Relaxed structures: Imm2 Cu2SnTe3(010) on I4/m Ba2CaWO6(001)

4 cells of Cu2SnTe3(010) on 3 of Ba2CaWO6(001), with [001] along [100]; the film is strained by +2.2% and −1.9% in the plane and +0.4% along its normal. The learned potential PET-MAD placed the film on the substrate, for up to three pairs of terminations. DFT then relaxed up to 6 Å on each side of the interface, with the rest of the substrate held and the rest of the film rigid, and the same atoms of each slab alone.

The interface (30 Ba, 15 Ca, 16 Cu, 90 O, 8 Sn, 24 Te and 15 W atoms), relaxed in r2SCAN+rVV10:
198
Lattice="5.9248 0 0 0 17.7743 0 0 0 46.08" pbc="T T F"
Ca 2.965 2.96 6.653
Ca 2.965 8.885 6.653
Ca 2.965 14.81 6.653
O 1.341 1.306 6.824
O 4.62 1.337 6.833
O 1.31 4.583 6.84
O 4.59 4.616 6.84
O 1.341 7.23 6.824
O 4.62 7.261 6.833
O 1.31 10.508 6.84
O 4.59 10.54 6.84
O 1.341 13.155 6.824
O 4.62 13.186 6.833
O 1.31 16.433 6.84
O 4.59 16.465 6.84
W 0.003 0 7.042
W 0.003 5.924 7.042
W 0.003 11.849 7.042
O 0.006 0.006 8.848
Ba 2.967 0 8.819
Ba 0.004 2.962 8.816
O 0.006 5.931 8.848
Ba 2.967 5.925 8.819
Ba 0.004 8.887 8.816
Ba 2.967 11.849 8.819
O 0.006 11.855 8.848
Ba 0.004 14.812 8.816
O 2.962 2.955 9.005
O 2.962 8.88 9.005
O 2.962 14.804 9.005
W 2.962 2.96 10.941
W 2.962 8.885 10.941
W 2.962 14.809 10.941
O 4.269 1.552 10.97
O 1.556 1.653 10.968
O 4.37 4.267 10.961
O 1.655 4.366 10.964
Ca 0 5.922 11.048
O 4.269 7.476 10.97
O 1.556 7.578 10.968
O 4.37 10.191 10.961
O 1.655 10.291 10.964
Ca 0 11.847 11.048
O 4.269 13.401 10.97
O 1.556 13.503 10.968
O 4.37 16.116 10.961
O 1.655 16.215 10.964
Ca 0 17.772 11.048
O 2.962 2.962 12.89
O 2.962 8.887 12.89
O 2.962 14.812 12.89
Ba 2.962 0 13.064
Ba 0 2.962 13.064
Ba 2.962 5.925 13.064
Ba 0 8.887 13.064
Ba 2.962 11.85 13.064
Ba 0 14.812 13.064
O 0 0 13.238
O 0 5.925 13.238
O 0 11.85 13.238
W 0 0 15.16
O 1.396 1.32 15.16
O 4.605 1.396 15.16
Ca 2.962 2.962 15.16
O 1.32 4.529 15.16
O 4.529 4.605 15.16
W 0 5.925 15.16
O 1.396 7.245 15.16
O 4.605 7.321 15.16
Ca 2.962 8.887 15.16
O 1.32 10.453 15.16
O 4.529 10.53 15.16
W 0 11.85 15.16
O 1.396 13.169 15.16
O 4.605 13.246 15.16
Ca 2.962 14.812 15.16
O 1.32 16.378 15.16
O 4.529 16.454 15.16
O 0 0 17.081
O 0 5.925 17.081
O 0 11.85 17.081
Ba 2.962 0 17.255
Ba 0 2.962 17.255
Ba 2.962 5.925 17.255
Ba 0 8.887 17.255
Ba 2.962 11.85 17.255
Ba 0 14.812 17.255
O 2.962 2.962 17.429
O 2.962 8.887 17.429
O 2.962 14.812 17.429
Ca 0 0 19.351
O 1.566 1.643 19.351
O 4.282 1.566 19.351
W 2.962 2.962 19.351
O 4.359 4.282 19.351
O 1.643 4.359 19.351
Ca 0 5.925 19.351
O 4.282 7.491 19.351
O 1.566 7.567 19.351
W 2.962 8.887 19.351
O 4.359 10.207 19.351
O 1.643 10.283 19.351
Ca 0 11.85 19.351
O 4.282 13.416 19.351
O 1.566 13.492 19.351
W 2.962 14.812 19.351
O 4.359 16.132 19.351
O 1.643 16.208 19.351
O 2.938 2.983 21.28
O 2.932 8.887 21.258
O 2.942 14.785 21.28
Ba 2.961 0.004 21.392
Ba 0.009 2.957 21.427
Ba 2.967 5.91 21.415
Ba 5.919 8.895 21.415
Ba 2.96 11.869 21.414
Ba 0.002 14.822 21.427
O 0.108 5.827 21.64
O 0.086 11.918 21.637
O 0.141 17.764 21.573
O 4.636 1.407 23.38
O 4.618 7.338 23.365
O 4.496 10.551 23.397
O 4.528 16.464 23.356
O 4.491 4.615 23.529
Ca 2.951 8.879 23.497
W 0.013 17.766 23.493
O 1.418 1.307 23.562
Ca 2.98 2.939 23.621
W 5.921 5.894 23.578
O 1.429 7.203 23.581
O 1.309 10.433 23.562
W 0.006 11.869 23.576
O 4.64 13.287 23.554
Ca 2.985 14.824 23.618
O 1.31 16.344 23.578
O 1.441 13.14 23.722
O 1.296 4.492 23.765
O 5.715 6.091 25.434
Ba 5.803 8.881 25.393
O 5.747 11.699 25.438
Ba 3.05 17.762 25.372
O 5.777 17.767 25.379
Ba 3.011 5.942 25.478
Ba 3.027 11.799 25.477
Ba 5.89 2.792 25.648
Ba 5.89 14.934 25.64
O 3.184 8.886 25.788
O 3.318 2.675 25.922
O 3.321 15.083 25.921
Te 2.3 8.877 27.722
Cu 2.972 2.404 27.801
Cu 2.975 15.354 27.799
Te 1.634 4.542 28.41
Te 1.639 13.216 28.41
Te 1.913 17.766 28.487
Cu 2.828 6.714 28.914
Cu 2.828 11.041 28.912
Te 4.253 2.236 30.213
Te 4.253 15.518 30.213
Sn 0.7 8.875 30.345
Sn 0.125 17.764 30.602
Sn 0.132 4.402 30.727
Te 4.564 6.8 30.699
Te 4.566 10.955 30.696
Sn 0.135 13.353 30.725
Cu 3.102 2.184 32.613
Cu 3.102 15.57 32.612
Cu 3.037 6.673 32.78
Cu 3.039 11.083 32.778
Te 1.838 4.418 32.897
Te 1.777 8.878 32.904
Te 1.838 13.337 32.898
Te 1.769 17.765 32.854
Te 4.74 2.211 34.67
Te 4.74 6.654 34.67
Te 4.74 11.098 34.67
Te 4.74 15.542 34.67
Cu 0.104 4.431 34.781
Cu 0.104 8.875 34.781
Cu 0.104 13.319 34.781
Cu 0.104 17.762 34.781
Sn 3.237 2.213 37.025
Te 1.44 4.437 36.99
Sn 3.237 6.657 37.025
Te 1.44 8.881 36.99
Sn 3.237 11.1 37.025
Te 1.44 13.325 36.99
Sn 3.237 15.544 37.025
Te 1.44 17.768 36.99
Cu 5.55 4.431 38.751
Cu 5.55 8.875 38.751
Cu 5.55 13.319 38.751
Cu 5.55 17.762 38.751
Te 4.555 2.212 39.434
Te 4.555 6.655 39.434
Te 4.555 11.099 39.434
Te 4.555 15.543 39.434

The strained slab of Imm2 Cu2SnTe3(010) alone (16 Cu, 8 Sn and 24 Te atoms), relaxed in r2SCAN+rVV10:
48
Lattice="5.9248 0 0 0 17.7743 0 0 0 25.6" pbc="T T F"
Te 1.596 4.428 7.147
Te 1.596 8.872 7.147
Te 1.596 13.316 7.147
Te 1.596 17.759 7.147
Cu 2.582 2.206 7.842
Cu 2.581 6.65 7.841
Cu 2.582 11.094 7.842
Cu 2.582 15.537 7.842
Sn 0.261 4.429 9.546
Sn 0.261 8.873 9.546
Sn 0.261 13.317 9.547
Sn 0.261 17.76 9.546
Te 4.383 2.208 9.597
Te 4.383 6.651 9.596
Te 4.383 11.095 9.597
Te 4.383 15.538 9.597
Cu 3.042 2.207 11.791
Cu 3.043 6.65 11.79
Cu 3.042 11.094 11.791
Cu 3.042 15.537 11.791
Te 1.765 4.429 11.893
Te 1.765 8.872 11.893
Te 1.765 13.316 11.893
Te 1.765 17.759 11.893
Te 4.727 2.205 13.719
Te 4.727 6.648 13.719
Te 4.727 11.092 13.719
Te 4.727 15.536 13.719
Cu 0.091 4.425 13.829
Cu 0.091 8.869 13.829
Cu 0.091 13.312 13.829
Cu 0.091 17.756 13.829
Te 1.427 4.431 16.039
Te 1.427 8.875 16.039
Te 1.427 13.318 16.039
Te 1.427 17.762 16.039
Sn 3.224 2.207 16.074
Sn 3.224 6.651 16.074
Sn 3.224 11.094 16.074
Sn 3.224 15.538 16.074
Cu 5.537 4.425 17.8
Cu 5.537 8.869 17.8
Cu 5.537 13.313 17.8
Cu 5.537 17.756 17.8
Te 4.542 2.206 18.483
Te 4.542 6.649 18.483
Te 4.542 11.093 18.483
Te 4.542 15.536 18.483

The interface (30 Ba, 15 Ca, 16 Cu, 90 O, 8 Sn, 24 Te and 15 W atoms), relaxed in r2SCAN+rVV10:
198
Lattice="5.9248 0 0 0 17.7743 0 0 0 48" pbc="T T F"
O 0.256 5.586 7.398
O 0.256 11.511 7.398
O 0.256 17.435 7.398
O 2.94 3.073 7.749
Ba 5.882 3.109 7.688
Ba 2.755 5.876 7.699
O 2.94 8.998 7.749
Ba 5.882 9.034 7.688
Ba 2.755 11.801 7.699
O 2.94 14.923 7.749
Ba 5.882 14.959 7.688
Ba 2.755 17.725 7.699
Ca 5.881 0.01 9.625
O 4.087 1.411 9.602
O 1.399 1.8 9.617
Ca 5.881 5.935 9.625
O 4.087 7.336 9.602
O 1.399 7.724 9.617
Ca 5.881 11.859 9.625
O 4.087 13.261 9.602
O 1.399 13.649 9.617
W 2.94 2.955 9.664
O 4.487 4.112 9.73
W 2.94 8.88 9.664
O 4.487 10.037 9.73
W 2.94 14.804 9.664
O 4.487 15.962 9.73
O 1.785 4.493 9.784
O 1.785 10.418 9.784
O 1.785 16.343 9.784
O 2.957 2.867 11.594
O 2.957 8.792 11.594
O 2.957 14.717 11.594
Ba 2.966 0.006 11.818
Ba 0.012 2.97 11.811
Ba 2.966 5.931 11.818
Ba 0.012 8.895 11.811
Ba 2.966 11.856 11.818
Ba 0.012 14.82 11.811
O 5.916 0.013 11.955
O 5.916 5.938 11.955
O 5.916 11.862 11.955
W 0 0 13.875
O 1.396 1.32 13.875
O 4.605 1.396 13.875
Ca 2.962 2.962 13.875
O 1.32 4.529 13.875
O 4.529 4.605 13.875
W 0 5.925 13.875
O 1.396 7.245 13.875
O 4.605 7.321 13.875
Ca 2.962 8.887 13.875
O 1.32 10.453 13.875
O 4.529 10.53 13.875
W 0 11.85 13.875
O 1.396 13.169 13.875
O 4.605 13.246 13.875
Ca 2.962 14.812 13.875
O 1.32 16.378 13.875
O 4.529 16.454 13.875
O 0 0 15.796
O 0 5.925 15.796
O 0 11.85 15.796
Ba 2.962 0 15.97
Ba 0 2.962 15.97
Ba 2.962 5.925 15.97
Ba 0 8.887 15.97
Ba 2.962 11.85 15.97
Ba 0 14.812 15.97
O 2.962 2.962 16.144
O 2.962 8.887 16.144
O 2.962 14.812 16.144
Ca 0 0 18.066
O 1.566 1.643 18.066
O 4.282 1.566 18.066
W 2.962 2.962 18.066
O 4.359 4.282 18.066
O 1.643 4.359 18.066
Ca 0 5.925 18.066
O 4.282 7.491 18.066
O 1.566 7.567 18.066
W 2.962 8.887 18.066
O 4.359 10.207 18.066
O 1.643 10.283 18.066
Ca 0 11.85 18.066
O 4.282 13.416 18.066
O 1.566 13.492 18.066
W 2.962 14.812 18.066
O 4.359 16.132 18.066
O 1.643 16.208 18.066
O 2.962 2.962 19.987
O 2.962 8.887 19.987
O 2.962 14.812 19.987
Ba 2.962 0 20.161
Ba 0 2.962 20.161
Ba 2.962 5.925 20.161
Ba 0 8.887 20.161
Ba 2.962 11.85 20.161
Ba 0 14.812 20.161
O 0 0 20.335
O 0 5.925 20.335
O 0 11.85 20.335
O 4.489 16.462 22.136
O 4.592 1.417 22.19
Ca 2.938 2.966 22.167
O 4.462 4.651 22.217
O 4.651 7.367 22.233
Ca 2.953 8.864 22.172
O 1.282 10.403 22.231
O 4.477 10.547 22.203
Ca 2.958 14.811 22.247
O 1.373 1.296 22.319
O 1.25 4.475 22.29
W 5.898 5.92 22.281
O 1.432 7.178 22.307
W 5.905 11.81 22.279
O 1.403 13.138 22.346
O 4.614 13.248 22.268
O 1.28 16.367 22.302
W 5.865 17.766 22.27
O 5.836 5.901 24.216
O 5.877 11.736 24.197
O 5.733 17.748 24.203
Ba 2.848 0.034 24.286
Ba 5.922 14.736 24.278
O 3.124 2.931 24.37
Ba 5.922 2.979 24.356
Ba 2.942 5.907 24.404
Ba 0.006 8.85 24.404
O 3.076 8.893 24.381
Ba 2.965 11.781 24.37
O 3.34 15.225 24.509
O 4.269 13.464 26.113
O 1.531 16.106 26.106
O 1.542 1.658 26.214
W 2.973 2.926 26.165
O 1.641 4.277 26.243
W 2.968 8.867 26.182
O 1.607 13.432 26.166
O 1.604 7.547 26.277
O 1.613 10.188 26.297
W 2.882 14.754 26.251
O 4.241 7.518 26.434
O 4.157 1.518 26.493
O 4.282 4.21 26.461
O 4.25 10.189 26.486
Ca 0.022 0.059 26.581
Ca 5.898 5.903 26.632
Ca 5.872 11.818 26.6
O 3.693 15.6 27.642
Te 1.273 4.401 29.29
Te 1.109 8.806 29.252
Te 1.29 13.276 29.346
Cu 2.806 15.404 29.372
Te 1.465 17.657 29.424
Cu 2.331 2.195 29.87
Cu 2.269 6.651 29.876
Cu 2.217 10.989 29.872
Te 4.006 15.463 31.616
Te 4.081 2.188 31.686
Sn 5.859 4.418 31.707
Te 4.031 6.625 31.683
Sn 5.842 8.839 31.728
Te 4.019 11.033 31.659
Sn 5.827 13.267 31.714
Sn 5.831 17.678 31.682
Cu 2.716 2.155 33.875
Cu 2.708 6.605 33.891
Cu 2.717 11.055 33.879
Cu 2.722 15.496 33.858
Te 1.445 4.383 34.03
Te 1.447 8.831 34.037
Te 1.437 13.271 34.023
Te 1.427 17.713 34.006
Te 4.385 2.163 35.824
Te 4.385 6.606 35.824
Te 4.385 11.05 35.824
Te 4.385 15.494 35.824
Cu 5.674 4.383 35.934
Cu 5.674 8.827 35.934
Cu 5.674 13.27 35.934
Cu 5.674 17.714 35.934
Te 1.085 4.389 38.144
Te 1.085 8.833 38.144
Te 1.085 13.276 38.144
Te 1.085 17.72 38.144
Sn 2.882 2.165 38.178
Sn 2.882 6.609 38.178
Sn 2.882 11.052 38.178
Sn 2.882 15.496 38.178
Cu 5.196 4.383 39.905
Cu 5.196 8.827 39.905
Cu 5.196 13.271 39.905
Cu 5.196 17.714 39.905
Te 4.2 2.164 40.588
Te 4.2 6.607 40.588
Te 4.2 11.051 40.588
Te 4.2 15.494 40.588
